Relaxed crystal structures

Ca5(AsO4)3F (P-1), relaxed in r2SCAN:
{"group": "P-1", "cell": {"a": 6.98, "b": 9.558, "c": 9.653, "alpha": 60.55, "beta": 88.08, "gamma": 88.98}, "sites": [["Ca", "2i", 0.0021, 0.311, 0.3455], ["Ca", "2i", 0.2328, 0.7491, 0.2478], ["Ca", "2i", 0.2441, 0.0077, 0.7556], ["Ca", "2i", 0.2666, 0.228, 1.006], ["Ca", "2i", 0.4958, 0.3563, 0.3005], ["As", "2i", 0.2257, 0.6283, 0.9735], ["As", "2i", 0.2631, 0.3891, 0.6303], ["As", "2i", 0.2633, 0.9738, 0.3959], ["O", "2i", 0.0509, 0.7679, 0.8981], ["O", "2i", 0.0516, 0.9029, 0.3746], ["O", "2i", 0.0981, 0.2774, 0.7727], ["O", "2i", 0.2186, 0.5186, 0.879], ["O", "2i", 0.2161, 0.5191, 0.1737], ["O", "2i", 0.2117, 0.5877, 0.5324], ["O", "2i", 0.2575, 0.1746, 0.3125], ["O", "2i", 0.279, 0.3124, 0.5066], ["O", "2i", 0.2957, 0.8757, 0.595], ["O", "2i", 0.4271, 0.9248, 0.2952], ["O", "2i", 0.4364, 0.7277, 0.9141], ["O", "2i", 0.4624, 0.3694, 0.7344], ["F", "2i", 0.2554, 0.982, 0.0062]]}

CaTiOF4 (Cc), relaxed in r2SCAN:
{"group": "Cc", "cell": {"a": 9.022, "b": 6.457, "c": 7.487, "beta": 114.83}, "sites": [["Ca", "4a", 0, 0.5598, 0.25], ["Ti", "4a", -0.0004, -0.0038, 0.0188], ["O", "4a", -0.0003, 0.932, 0.2438], ["F", "4a", 0.012, 0.7038, 0.9629], ["F", "4a", 0.9866, 0.2956, 0.0337], ["F", "4a", 0.7699, 0.9814, 0.8723], ["F", "4a", 0.2293, 0.0244, 0.1117]]}

CaTiOF4 (P21/c), relaxed in r2SCAN:
{"group": "P2_1/c", "cell": {"a": 9.021, "b": 6.458, "c": 7.489, "beta": 114.84}, "sites": [["Ca", "4e", 0.2502, 0.8098, 0.2583], ["Ti", "4e", 0.2498, 0.2457, 0.0265], ["O", "4e", 0.2497, 0.1819, 0.2513], ["F", "4e", 0.2626, 0.9533, 0.9712], ["F", "4e", 0.2375, 0.5451, 0.0421], ["F", "4e", 0.0202, 0.2302, 0.8793], ["F", "4e", 0.4795, 0.2729, 0.1187]]}

CaVO2F3 (Cc), relaxed in r2SCAN:
{"group": "Cc", "cell": {"a": 8.931, "b": 6.34, "c": 7.52, "beta": 114.91}, "sites": [["Ca", "4a", 0, 0.5508, 0.25], ["V", "4a", -0.0013, 0.016, 0.0332], ["O", "4a", -0.0002, 0.9421, 0.2436], ["F", "4a", 0.013, 0.7025, 0.9706], ["O", "4a", 0.9878, 0.275, 0.034], ["F", "4a", 0.7769, 0.9663, 0.8764], ["F", "4a", 0.2244, 0.006, 0.105]]}

CaTiOF4 (Cc), relaxed in PBEsol:
{"group": "Cc", "cell": {"a": 8.995, "b": 6.436, "c": 7.478, "beta": 114.76}, "sites": [["Ca", "4a", 0, 0.5612, 0.25], ["Ti", "4a", -0.0003, -0.0039, 0.0184], ["O", "4a", -0.0003, 0.9318, 0.2444], ["F", "4a", 0.0116, 0.7031, 0.963], ["F", "4a", 0.9872, 0.296, 0.034], ["F", "4a", 0.7697, 0.9818, 0.8729], ["F", "4a", 0.2295, 0.0234, 0.1112]]}

CaNbO2F3 (Cc), relaxed in r2SCAN:
{"group": "Cc", "cell": {"a": 9.24, "b": 6.584, "c": 7.558, "beta": 114.3}, "sites": [["Ca", "4a", 0, 0.5538, 0.25], ["Nb", "4a", -0.0016, 0.0282, 0.007], ["O", "4a", 0.0005, 0.9299, 0.2504], ["F", "4a", 0.0136, 0.7048, 0.966], ["O", "4a", 0.986, 0.2945, 0.0377], ["F", "4a", 0.7683, 0.9702, 0.8793], ["F", "4a", 0.2325, 0.0181, 0.1204]]}

CaMoO3F2 (Cc), relaxed in r2SCAN:
{"group": "Cc", "cell": {"a": 9.046, "b": 6.528, "c": 7.567, "beta": 114.7}, "sites": [["Ca", "4a", 0, 0.5516, 0.25], ["Mo", "4a", 0.9855, 0.0203, 0.0173], ["O", "4a", 0.0096, 0.9364, 0.2545], ["F", "4a", 0.0189, 0.7055, 0.971], ["O", "4a", 0.9951, 0.2871, 0.0393], ["O", "4a", 0.7804, 0.977, 0.884], ["F", "4a", 0.2324, 0.0062, 0.1093]]}

CaNbOF5 (I4mm), relaxed in r2SCAN:
{"group": "I4mm", "cell": {"a": 5.97, "c": 8.334}, "sites": [["Ca", "2a", 0, 0, 0], ["Nb", "2a", 0, 0, 0.5147], ["O", "2a", 0, 0, 0.7236], ["F", "2a", 0, 0, 0.2644], ["F", "8c", 0.2307, 0.2307, 0.4899]]}

CaTiOF4 (C2/c), relaxed in r2SCAN:
{"group": "C2/c", "cell": {"a": 9.013, "b": 6.488, "c": 7.332, "beta": 114.35}, "sites": [["Ca", "4e", 0, 0.5637, 0.25], ["Ti", "4a", 0, 0, 0], ["O", "4e", 0, 0.9337, 0.25], ["F", "8f", 0.0135, 0.705, 0.9626], ["F", "8f", 0.7698, 0.977, 0.8794]]}

CaTiOF4 (P21/c), relaxed in r2SCAN:
{"group": "P2_1/c", "cell": {"a": 5.483, "b": 10.181, "c": 7.368, "beta": 109.13}, "sites": [["Ca", "4e", 0.0423, 0.0278, 0.2579], ["Ti", "4e", 0.6082, 0.7444, 0.92], ["O", "4e", 0.6519, 0.707, 0.1613], ["F", "4e", 0.8573, 0.8904, 1.0019], ["F", "4e", 0.8951, 0.6188, 0.9381], ["F", "4e", 0.3306, 0.8605, 0.8667], ["F", "4e", 0.3846, 0.606, 0.8064]]}

CaTiOF4 (Pc), relaxed in r2SCAN:
{"group": "Pc", "cell": {"a": 5.493, "b": 10.176, "c": 7.372, "beta": 109.47}, "sites": [["Ca", "2a", 0.042, 0.7776, 0.258], ["Ca", "2a", 0.9552, 0.7225, 0.7401], ["Ti", "2a", 0.6066, 0.4947, 0.9173], ["Ti", "2a", 0.39, 1.0004, 0.1172], ["O", "2a", 0.65, 0.457, 0.1584], ["O", "2a", 0.346, 0.0424, 0.8347], ["F", "2a", 0.8553, 0.6408, -0.0001], ["F", "2a", 0.8937, 0.3692, 0.9364], ["F", "2a", 0.3287, 0.6108, 0.8627], ["F", "2a", 0.3831, 0.3562, 0.8023], ["F", "2a", 0.1407, 0.8605, -0.0043], ["F", "2a", 0.1032, 0.1317, 0.0598], ["F", "2a", 0.6698, 0.8903, 0.136], ["F", "2a", 0.6118, 0.1447, 0.1934]]}
